Relaxed surfaces of KCr20S32 (C2/m)

Miller indices refer to the conventional cell with roughly a = 11.9 Å, b = 13.8 Å, c = 13.3 Å, beta = 88.0°. A slab's termination, or an adsorbate's site, needn't be the most stable one. Unless it was free, the lattice is the bulk crystal's, which may come from another functional.

A (001) slab (40 Cr, 2 K and 64 S atoms, net moment 90 μB), relaxed in r2SCAN:
106
Lattice="9.1098 0 0 -2.659 18.0231 0 0 0 28.8852" pbc="T T F"
K 0.21 0.242 7.989
S 5.519 6.379 10.223
S 2.886 8.626 10.207
S 0.276 10.903 10.225
S 4.206 15.383 10.233
S 1.57 17.634 10.221
S 1.614 1.901 10.262
S 8.119 4.146 10.255
S 6.793 13.144 10.256
S 7.52 0.822 10.429
S 4.924 3.066 10.429
S 2.298 5.314 10.428
S -0.31 7.564 10.438
S 6.194 9.819 10.441
S 3.595 12.058 10.437
S 0.971 14.314 10.438
S -1.633 16.567 10.429
Cr 3.567 1.456 11.444
Cr 4.806 8.217 11.415
Cr 2.2 10.465 11.416
Cr 3.496 17.223 11.443
Cr 0.922 3.757 11.503
Cr 7.423 5.987 11.475
Cr -0.4 12.728 11.479
Cr 6.113 14.975 11.505
Cr 0.387 0.462 11.715
Cr 6.883 2.728 11.704
Cr 4.283 4.969 11.671
Cr 1.67 7.219 11.67
Cr -0.938 9.479 11.674
Cr 5.567 11.714 11.694
Cr 2.966 13.965 11.658
Cr 0.355 16.223 11.678
S 2.35 0.083 13.024
S 5.519 1.128 13.024
S 2.931 3.396 13.021
S 6.222 4.593 13.039
S 3.63 6.847 13.012
S 6.814 7.904 13.014
S 1.019 9.104 13.014
S 4.189 10.132 13.017
S -1.593 11.338 13.044
S 1.602 12.403 13.015
S 4.895 13.589 13.044
S 2.306 15.845 13.014
S 5.482 16.912 13.026
S -0.271 2.331 13.051
S 0.316 5.644 13.056
S -1.016 14.655 13.059
Cr 1.025 3.786 14.446
Cr 7.482 6.076 14.439
Cr 4.908 8.3 14.435
Cr 2.276 10.581 14.437
Cr -0.302 12.805 14.441
Cr 6.15 15.081 14.444
Cr 3.571 17.305 14.448
Cr 3.599 1.563 14.45
S 8.19 4.219 15.829
S 2.285 5.27 15.846
S -0.332 7.532 15.835
S 6.864 13.231 15.827
S 0.952 14.297 15.842
S -1.67 16.548 15.841
S 7.488 0.759 15.871
S 1.692 1.959 15.871
S 4.877 3.016 15.873
S 5.575 6.467 15.864
S 2.987 8.735 15.861
S 6.157 9.78 15.861
S 0.365 10.974 15.86
S 3.542 12.041 15.872
S 4.246 15.483 15.87
S 1.658 17.754 15.868
Cr 0.334 0.384 17.211
Cr 6.836 2.644 17.216
Cr 4.223 4.894 17.214
Cr 1.623 7.135 17.181
Cr -0.99 9.4 17.17
Cr 5.492 11.663 17.207
Cr 2.882 13.921 17.227
Cr 0.281 16.172 17.191
Cr 1.084 3.876 17.41
Cr 7.584 6.106 17.382
Cr 4.939 8.407 17.441
Cr 2.352 10.663 17.442
Cr -0.265 12.911 17.38
Cr 6.247 15.158 17.406
Cr 3.701 1.646 17.47
Cr 3.647 17.421 17.47
S 2.312 0.044 18.444
S -0.293 2.299 18.447
S 4.876 13.572 18.448
S 2.253 15.828 18.448
S 6.208 4.549 18.457
S 3.583 6.797 18.456
S 0.987 9.041 18.457
S -1.629 11.319 18.456
S 0.387 5.717 18.63
S 6.892 7.962 18.623
S -0.946 14.742 18.629
S 5.62 1.237 18.678
S 2.988 3.484 18.662
S 4.278 10.252 18.664
S 1.641 12.503 18.653
S 5.572 16.983 18.66
K -0.813 9.621 20.897

A (20-1) slab (40 Cr, 2 K and 64 S atoms, net moment 90 μB), relaxed in r2SCAN:
106
Lattice="13.7908 0 0 6.8927 14.8314 0 0 0 24.5403" pbc="T T F"
S 5.17 3.789 7.691
S 8.633 3.835 7.727
S 15.501 3.891 7.738
S 12.068 3.958 7.78
S 6.887 12.781 8.069
S 10.346 12.823 8.11
S 13.789 12.778 8.07
S 17.227 12.761 8.089
Cr 3.424 2.59 8.444
Cr 13.771 2.598 8.445
Cr 5.172 10.962 8.43
Cr 15.538 10.972 8.426
S 1.715 0.902 8.503
S 5.187 0.904 8.526
S 12.046 0.921 8.514
Cr 6.907 2.608 8.467
Cr 10.372 2.644 8.49
Cr 8.608 11.05 8.475
Cr 12.049 11.059 8.473
S 8.624 0.926 8.551
S 17.243 9.421 8.606
S 6.924 9.461 8.6
S 10.335 9.498 8.592
S 13.761 9.468 8.58
K 13.809 6.224 9.33
Cr 8.591 13.599 9.597
Cr 12.097 13.602 9.602
Cr 15.485 13.602 9.616
Cr 18.966 13.596 9.611
S 3.453 2.99 10.674
S 6.871 3.018 10.691
S 10.333 3.037 10.71
S 13.811 2.999 10.679
S 8.61 11.439 10.721
S 12.066 11.439 10.72
S 15.514 11.41 10.672
S 18.965 11.408 10.673
Cr 1.738 1.42 10.902
Cr 5.169 1.427 10.903
Cr 8.611 1.484 10.923
Cr 12.056 1.476 10.918
Cr 6.903 9.751 11.002
Cr 10.329 9.775 11.005
Cr 13.781 9.782 10.998
Cr 17.249 9.756 10.999
S 6.884 14.438 11.108
S 10.34 14.405 11.097
S 13.79 14.431 11.122
S 17.233 14.445 11.098
S 5.171 8.159 11.299
S 8.624 8.16 11.287
S 12.06 8.168 11.276
S 15.512 8.165 11.291
S 1.721 1.445 13.241
S 5.171 1.438 13.249
S 8.623 1.435 13.265
S 12.058 1.444 13.253
S 6.9 9.997 13.433
S 10.342 9.99 13.442
S 13.785 10.004 13.419
S 17.236 10.031 13.443
Cr 6.881 14.685 13.538
Cr 10.326 14.679 13.541
Cr 13.794 14.653 13.543
Cr 17.246 14.66 13.535
Cr 8.627 8.128 13.622
Cr 12.072 8.12 13.617
Cr 5.154 8.184 13.638
Cr 15.514 8.177 13.637
S 10.349 6.567 13.83
S 13.811 6.586 13.849
S 15.51 12.996 13.82
S 18.965 12.996 13.819
S 3.438 6.614 13.866
S 6.871 6.604 13.862
S 8.61 13.027 13.867
S 12.061 13.025 13.869
Cr 5.194 10.836 14.943
Cr 8.609 10.839 14.93
Cr 12.091 10.834 14.924
Cr 15.478 10.833 14.938
K 6.874 3.38 15.21
S 10.347 0.106 15.948
S 13.758 0.143 15.94
S 3.439 0.183 15.934
S 6.922 0.136 15.96
S 5.177 8.702 16.037
S 8.636 8.683 16.026
S 12.059 8.678 15.989
S 15.496 8.7 16.015
Cr 3.468 7.013 16.096
Cr 6.912 7.006 16.095
Cr 10.311 6.96 16.051
Cr 13.775 6.996 16.073
Cr 15.526 13.376 16.067
Cr 18.967 13.385 16.065
Cr 8.612 13.473 16.111
Cr 12.037 13.464 16.114
S 17.229 11.612 16.431
S 6.897 11.655 16.472
S 10.348 11.674 16.452
S 13.786 11.657 16.471
S 8.614 5.646 16.76
S 5.182 5.713 16.802
S 12.05 5.768 16.813
S 15.513 5.815 16.849

A (001) slab (20 Cr, 1 K and 32 S atoms, net moment 45 μB), relaxed in r2SCAN with the first 20 atoms held:
53
Lattice="9.1091 0 0 1.3296 9.0122 0 0 0 26.4544" pbc="T T F"
Cr 5.506 1.572 12.015
Cr 8.083 3.796 12.014
Cr 1.62 6.059 12.01
Cr 4.197 8.283 12.009
S 1.606 0.769 13.401
S 7.41 1.968 13.435
S 4.217 3.032 13.411
S 0.896 4.235 13.438
S 6.826 5.269 13.439
S 3.519 6.465 13.439
S 9.444 7.521 13.428
S 6.127 8.725 13.401
Cr 8.77 0.398 14.742
Cr 2.268 2.642 14.749
Cr 4.872 4.889 14.787
Cr 7.49 7.146 14.776
Cr 5.414 1.636 14.968
Cr 8.007 3.894 15.028
Cr 1.501 6.133 15.028
Cr 4.153 8.409 14.969
S 7.481 1.852 7.798
S 1.006 4.105 7.781
S 3.62 6.385 7.794
S 6.215 8.627 7.82
S 1.592 0.787 8.024
S 4.202 3.039 8.024
S 6.813 5.306 8.028
S 9.413 7.551 8.03
Cr 5.573 1.448 9.044
Cr 8.194 3.691 8.985
Cr 1.698 5.945 8.982
Cr 4.299 8.212 9.042
Cr 2.22 2.696 9.249
Cr 4.831 4.959 9.247
Cr 8.713 0.447 9.255
Cr 7.443 7.205 9.277
S 6.769 0.077 10.619
S 3.579 1.126 10.623
S 9.364 2.333 10.59
S 6.186 3.388 10.585
S 2.871 4.589 10.582
S 8.812 5.615 10.59
S 5.483 6.825 10.612
S 2.294 7.884 10.585
S 6.779 0.045 16.032
S 9.409 2.303 16.033
S 2.892 4.539 16.03
S 5.507 6.811 16.027
S 3.494 1.23 16.208
S 6.086 3.462 16.236
S 8.692 5.741 16.248
S 2.227 7.993 16.212
K 8.561 0.624 18.417

A (131) slab (60 Cr, 3 K and 96 S atoms, net moment 135 μB), relaxed in r2SCAN with the first 68 atoms held:
159
Lattice="16.3571 0 0 -6.3398 16.3125 0 0 0 29.5391" pbc="T T F"
Cr -2.292 9.3 12.041
Cr 3.61 3.655 12.219
S 5.266 8.751 12.429
S -0.919 14.525 12.359
S 3.846 1.235 12.548
S -2.335 6.992 12.469
Cr -0.646 12.085 12.684
S 7.284 0.948 12.905
Cr 5.282 6.455 12.865
S -0.211 9.771 12.918
S 5.819 4.107 13.014
Cr 11.564 10.704 12.974
S 6.945 11.614 13.029
Cr 1.535 14.923 13.081
Cr 7.406 9.303 13.244
S 9.215 3.861 13.39
S 9.083 14.385 13.44
K 0.276 5.352 13.475
S 1.486 12.631 13.51
S 7.695 6.842 13.56
Cr 9.504 1.4 13.705
S 11.09 6.597 13.936
Cr 9.034 12.093 13.869
S 3.624 15.402 13.92
Cr 5.346 0 13.975
S 0.764 0.932 14.031
S 9.626 9.756 14.045
Cr 11.627 4.248 14.084
Cr -5.141 14.931 14.266
S -3.294 9.469 14.402
S 11.644 1.952 14.52
S 2.888 3.711 14.48
S 11.489 12.491 14.59
Cr 13.3 7.049 14.73
Cr 2.844 1.403 14.909
S 13.739 4.715 14.94
S -1.435 12.222 14.949
Cr 9.187 5.632 15.04
S 4.621 6.552 15.072
Cr -0.896 9.88 15.13
S -2.921 15.38 15.07
Cr 5.056 4.225 15.287
S 0.542 15.11 15.42
S -0.876 7.566 15.543
S 6.707 9.328 15.506
S 5.289 1.783 15.629
Cr 0.774 12.668 15.762
Cr 6.727 7.013 15.919
S 8.751 1.513 15.979
S 1.21 10.341 15.977
Cr -3.357 11.261 16.009
S 7.265 4.671 16.101
S 8.448 12.178 16.109
Cr 2.986 15.49 16.14
Cr 8.887 9.844 16.319
S 10.698 4.402 16.459
S 10.544 14.941 16.529
S 9.124 7.424 16.647
S 2.943 13.182 16.569
Cr 10.972 1.962 16.783
S 12.561 7.137 17.005
Cr 10.56 12.645 16.965
S 5.067 15.961 17.018
Cr 6.824 0.581 17.074
S 2.206 1.491 17.129
S 11.097 10.296 17.113
Cr 13.153 4.8 17.18
Cr -3.674 15.493 17.344
S 8.219 5.165 7.599
S 8.536 1.103 8.214
S 10.249 8.311 8.267
Cr 8.965 3.183 8.384
Cr 10.312 5.978 8.709
S 11.972 10.985 8.748
S 11.017 3.635 8.918
Cr 6.428 4.618 9.032
S 4.043 8.008 8.994
Cr 12.454 8.706 9.163
S -2.366 14.031 9.313
S 12.543 6.378 9.376
S 4.292 3.973 9.543
Cr -2.294 11.659 9.74
S 5.723 0.326 9.756
S -1.753 9.316 9.781
Cr 10.154 10.031 9.924
S 5.597 11.092 9.864
Cr 4.108 6.128 10.064
S 7.935 13.611 10.057
Cr 5.836 8.852 10.215
Cr -0.181 14.352 10.155
S 7.765 3.263 10.353
S -0.021 12.043 10.366
S 6.352 6.432 10.499
Cr 7.936 0.833 10.554
S 15.951 0.24 10.781
S 2.035 14.846 10.774
S 9.652 6.025 10.898
S 8.099 9.301 10.868
Cr 7.509 11.577 10.868
Cr -2.344 15.672 10.982
Cr 10.237 3.672 11.169
Cr 9.781 14.323 11.245
S 1.567 2.972 11.283
S 11.589 8.87 11.347
K 5.204 14.626 11.252
S 10.178 1.343 11.422
S 10.061 11.876 11.512
Cr 11.891 6.428 11.67
Cr 1.392 0.862 11.912
S 12.349 4.14 11.91
S -2.888 11.661 11.931
Cr 7.721 5.073 11.964
S -4.35 14.846 11.952
S 3.134 6.015 12.055
S 13.171 2.452 17.537
S 4.261 4.276 17.513
S -1.884 10.078 17.48
S -3.338 13.055 17.636
Cr -1.521 7.628 17.747
K 5.493 11.399 17.777
Cr 4.293 1.96 17.906
S 6.084 7.162 18.143
Cr 0.658 10.45 18.134
S 0.048 12.728 18.124
S -1.425 15.902 18.092
S -1.299 5.45 18.182
Cr 10.689 6.211 18.163
Cr 6.381 4.869 18.3
S 1.979 15.697 18.538
S 6.75 2.427 18.63
S 8.238 9.905 18.661
Cr 2.312 13.256 18.782
S 0.28 8.409 18.886
S 10.089 2.105 19.016
S 8.645 5.17 19.127
Cr 8.25 7.589 19.093
Cr -1.965 11.9 19.084
S 2.535 11.006 19.184
S 10.004 12.646 19.229
Cr 4.426 16.094 19.174
Cr 10.524 10.286 19.287
Cr 12.205 2.622 19.539
S 12.183 4.919 19.512
S 10.544 7.943 19.722
S -4.302 15.479 19.652
Cr -4.174 13.152 19.833
S 4.21 13.976 19.855
Cr 8.109 1.243 20.056
S 3.794 1.918 20.212
S -3.733 10.866 20.246
Cr -2.057 15.898 20.28
S 12.437 0.583 20.453
S 5.521 4.845 20.554
S -2 13.525 20.744
Cr 5.932 2.552 20.815
Cr 7.638 5.113 21.146
S 6.398 0.273 21.263
S 7.81 7.257 21.366
S 8.109 2.927 21.744

A (130) slab (60 Cr, 3 K and 96 S atoms, net moment 135 μB), relaxed in r2SCAN with the first 66 atoms held:
159
Lattice="13.3369 0 0 0.7509 19.128 0 0 0 29.4257" pbc="T T F"
S 1.726 11.123 12.105
S 9.481 11.231 12.068
Cr 3.146 5.888 12.305
Cr 10.445 5.872 12.276
Cr 13.461 5.867 12.269
S 4.136 0.541 12.522
S 11.827 0.644 12.454
S 9.792 14.678 12.581
S 1.847 14.433 12.676
Cr 10.856 9.421 12.762
Cr 3.012 9.125 12.877
S 11.957 4.122 12.956
S 4.037 3.873 13.07
S 2.01 17.91 13.174
S 9.73 18.024 13.153
Cr 3.337 12.653 13.336
Cr 10.756 12.677 13.352
Cr 13.711 12.672 13.383
S 12.078 7.412 13.541
S 4.401 7.341 13.575
S 1.357 2.099 13.739
S 9.309 2.336 13.657
Cr 11.114 16.209 13.843
Cr 3.229 15.922 13.938
K 7.171 16.066 13.891
S 12.235 10.904 14.043
S 4.283 10.667 14.125
S 1.514 5.592 14.241
S 9.191 5.662 14.207
Cr 2.836 0.326 14.43
Cr 10.254 0.35 14.446
Cr 13.217 0.331 14.398
S 4.612 14.107 14.629
S 12.333 14.221 14.607
S 9.555 9.13 14.712
S 1.635 8.881 14.826
Cr 10.58 3.878 14.904
Cr 2.736 3.582 15.02
S 12.496 17.698 15.106
S 4.55 17.453 15.201
S 1.764 12.36 15.327
S 9.456 12.462 15.26
Cr 3.147 7.131 15.506
Cr 10.446 7.115 15.476
Cr 13.467 7.136 15.512
S 4.111 1.772 15.714
S 11.865 1.88 15.677
S 9.793 15.931 15.796
S 1.875 15.664 15.895
Cr 10.819 10.663 15.969
Cr 3.024 10.372 16.101
S 11.968 5.372 16.175
S 4.05 5.105 16.273
S 1.227 0.028 16.393
S 8.981 0.136 16.356
Cr 3.397 13.92 16.593
Cr 10.696 13.905 16.564
Cr 13.713 13.899 16.557
S 12.079 8.676 16.742
S 4.387 8.573 16.81
S 9.293 3.583 16.869
S 1.348 3.338 16.964
Cr 11.108 17.454 17.05
S 12.208 12.155 17.244
Cr 3.263 17.158 17.165
S 4.288 11.905 17.358
S 9.856 3.042 7.595
S 1.534 3.124 7.854
S 9.742 6.533 8.231
S 1.594 6.293 8.326
S 9.58 9.939 8.813
Cr 2.774 1.446 8.884
Cr 10.669 1.431 8.898
S 1.737 9.981 8.872
S 4.477 18.633 9.021
Cr 10.442 4.599 9.147
Cr 2.9 4.523 9.213
Cr 0.245 4.619 9.193
S 10.219 13.31 9.207
S 12.505 18.575 9.221
S 1.804 13.164 9.39
Cr 10.722 8.103 9.59
Cr 2.721 7.95 9.691
K 6.97 7.978 9.746
S 9.901 16.671 9.838
S 4.225 2.738 9.946
S 12.042 2.904 9.854
S 2.028 16.737 9.958
S 4.234 6.15 10.216
Cr 0.453 11.409 10.196
Cr 3.105 11.396 10.227
Cr 10.62 11.362 10.164
S 12.095 6.157 10.282
S 9.17 1.128 10.498
S 1.35 0.938 10.562
Cr 10.996 14.89 10.639
S 12.195 9.7 10.69
S 4.245 9.416 10.805
Cr 3.005 14.722 10.765
S 9.176 4.406 11.013
S 1.51 4.283 11.08
Cr 3.577 18.182 11.128
Cr 10.934 18.198 11.113
Cr 13.945 18.177 11.115
S 4.496 12.908 11.312
S 12.379 12.96 11.4
S 9.507 7.883 11.535
S 1.569 7.655 11.633
Cr 10.566 2.617 11.749
S 12.434 16.447 11.814
Cr 2.813 2.323 11.88
S 4.53 16.175 11.904
Cr 10.294 1.572 17.513
S 1.507 6.823 17.529
S 9.282 6.967 17.52
Cr 2.823 1.478 17.558
Cr 13.245 1.582 17.622
S 4.745 15.375 17.767
S 12.369 15.498 17.823
S 9.559 10.427 18.006
K 6.717 5.1 18.141
S 1.606 10.112 18.07
Cr 10.646 5.18 18.213
Cr 2.746 4.849 18.322
S 4.674 18.678 18.335
S 12.529 18.931 18.298
S 1.743 13.641 18.518
Cr 13.359 8.418 18.624
Cr 10.7 8.496 18.612
S 9.567 13.679 18.59
Cr 3.161 8.322 18.652
S 4.188 2.972 18.817
S 11.868 3.163 18.858
S 9.831 17.229 19.053
Cr 3.032 11.672 19.248
Cr 11.062 11.886 19.165
S 2.048 16.826 19.267
S 8.921 1.233 19.442
S 3.952 6.433 19.527
S 11.994 6.728 19.481
S 1.258 1.049 19.572
Cr 10.909 15.244 19.649
Cr 3.659 15.169 19.713
Cr 13.687 15.213 19.731
S 12.088 9.856 19.96
S 3.912 9.783 20.141
Cr 11.297 18.682 20.206
S 9.499 4.68 20.298
Cr 3.57 18.361 20.319
Cr 10.229 2.659 20.404
Cr 2.854 2.424 20.484
S 12.24 13.503 20.525
S 1.565 4.247 20.609
Cr 13.248 2.646 20.654
S 3.971 13.209 20.657
S 12.3 16.684 21.007
S 4.7 16.551 21.074
S 11.556 1.334 21.659
S 3.526 0.856 21.815

A (100) slab (40 Cr, 2 K and 64 S atoms, net moment 90 μB), relaxed in r2SCAN with the first 41 atoms held:
106
Lattice="13.3369 0 0 0.0033 13.7908 0 0 0 29.1099" pbc="T T F"
S 8.94 3.44 12.478
S 8.979 6.913 12.462
S 8.981 10.348 12.46
S 8.957 13.769 12.462
S 1.261 0.004 12.582
S 1.262 3.446 12.556
S 1.259 6.892 12.577
S 1.227 10.344 12.574
S 11.705 1.718 13.464
S 11.717 5.172 13.458
S 11.745 8.617 13.47
S 11.735 12.073 13.477
S 3.785 1.735 13.737
S 3.799 5.167 13.743
S 3.8 8.618 13.733
S 3.783 12.063 13.727
Cr 10.329 3.448 14.394
Cr 10.363 6.904 14.404
Cr 10.357 10.343 14.399
Cr 10.32 13.783 14.396
K 6.42 6.896 14.555
Cr 2.521 0.009 14.714
Cr 2.484 3.449 14.711
Cr 2.478 6.888 14.706
Cr 2.512 10.344 14.716
S 9.058 1.729 15.382
S 9.041 5.174 15.377
S 9.042 8.625 15.367
S 9.056 12.057 15.372
S 1.106 1.719 15.633
S 1.096 5.174 15.64
S 1.135 12.074 15.646
S 1.124 8.62 15.652
S 11.614 3.448 16.536
S 11.582 6.9 16.533
S 11.579 13.788 16.528
S 3.884 0.023 16.648
S 3.859 3.444 16.65
S 3.861 6.879 16.648
S 11.578 10.346 16.554
S 3.901 10.351 16.632
S 3.846 1.716 7.719
S 3.631 5.147 7.698
S 3.586 8.623 7.689
S 3.767 12.068 7.699
K 6.303 13.724 8.505
Cr 2.803 0.011 8.861
Cr 2.901 3.403 8.901
Cr 2.83 6.881 8.89
Cr 2.836 10.37 8.883
S 1.332 1.75 9.645
S 1.31 12.062 9.644
S 1.353 5.159 9.683
S 1.323 8.607 9.672
S 11.753 0 10.537
S 11.758 6.896 10.535
S 11.753 3.451 10.56
S 11.806 10.341 10.556
S 4.153 6.918 10.733
S 4.126 10.335 10.746
S 4.102 13.766 10.749
S 4.183 3.456 10.758
Cr 13.193 8.585 11.544
Cr 13.187 12.089 11.547
Cr 2.841 1.741 11.609
Cr 13.191 1.716 11.559
Cr 10.295 5.149 11.642
Cr 2.864 5.181 11.599
Cr 13.201 5.2 11.555
Cr 2.804 8.618 11.611
Cr 10.367 8.632 11.643
Cr 2.781 12.042 11.62
Cr 10.29 1.726 11.655
Cr 10.363 12.067 11.653
Cr 2.489 1.718 17.463
Cr 10.049 1.731 17.495
Cr 2.476 5.156 17.469
Cr 10.044 5.164 17.5
Cr 2.549 8.646 17.469
Cr 9.983 8.621 17.511
Cr 2.563 12.073 17.462
Cr 9.99 12.07 17.504
Cr 12.993 12.085 17.543
Cr 12.997 1.696 17.555
Cr 12.993 5.201 17.564
Cr 12.986 8.599 17.552
S 8.685 0.025 18.341
S 8.66 10.348 18.35
S 8.715 3.446 18.36
S 8.689 6.874 18.359
S 1.078 10.34 18.548
S 1.078 -0.001 18.57
S 1.027 3.451 18.554
S 1.08 6.896 18.574
S 11.52 5.185 19.448
S 11.492 8.628 19.438
S 11.5 12.066 19.442
S 11.527 1.707 19.451
Cr 10.018 3.439 20.21
Cr 9.986 6.908 20.211
Cr 9.958 10.355 20.191
Cr 9.978 13.78 20.188
S 9.197 1.712 21.387
S 9.212 5.169 21.396
S 9.153 8.634 21.385
S 9.136 12.073 21.375
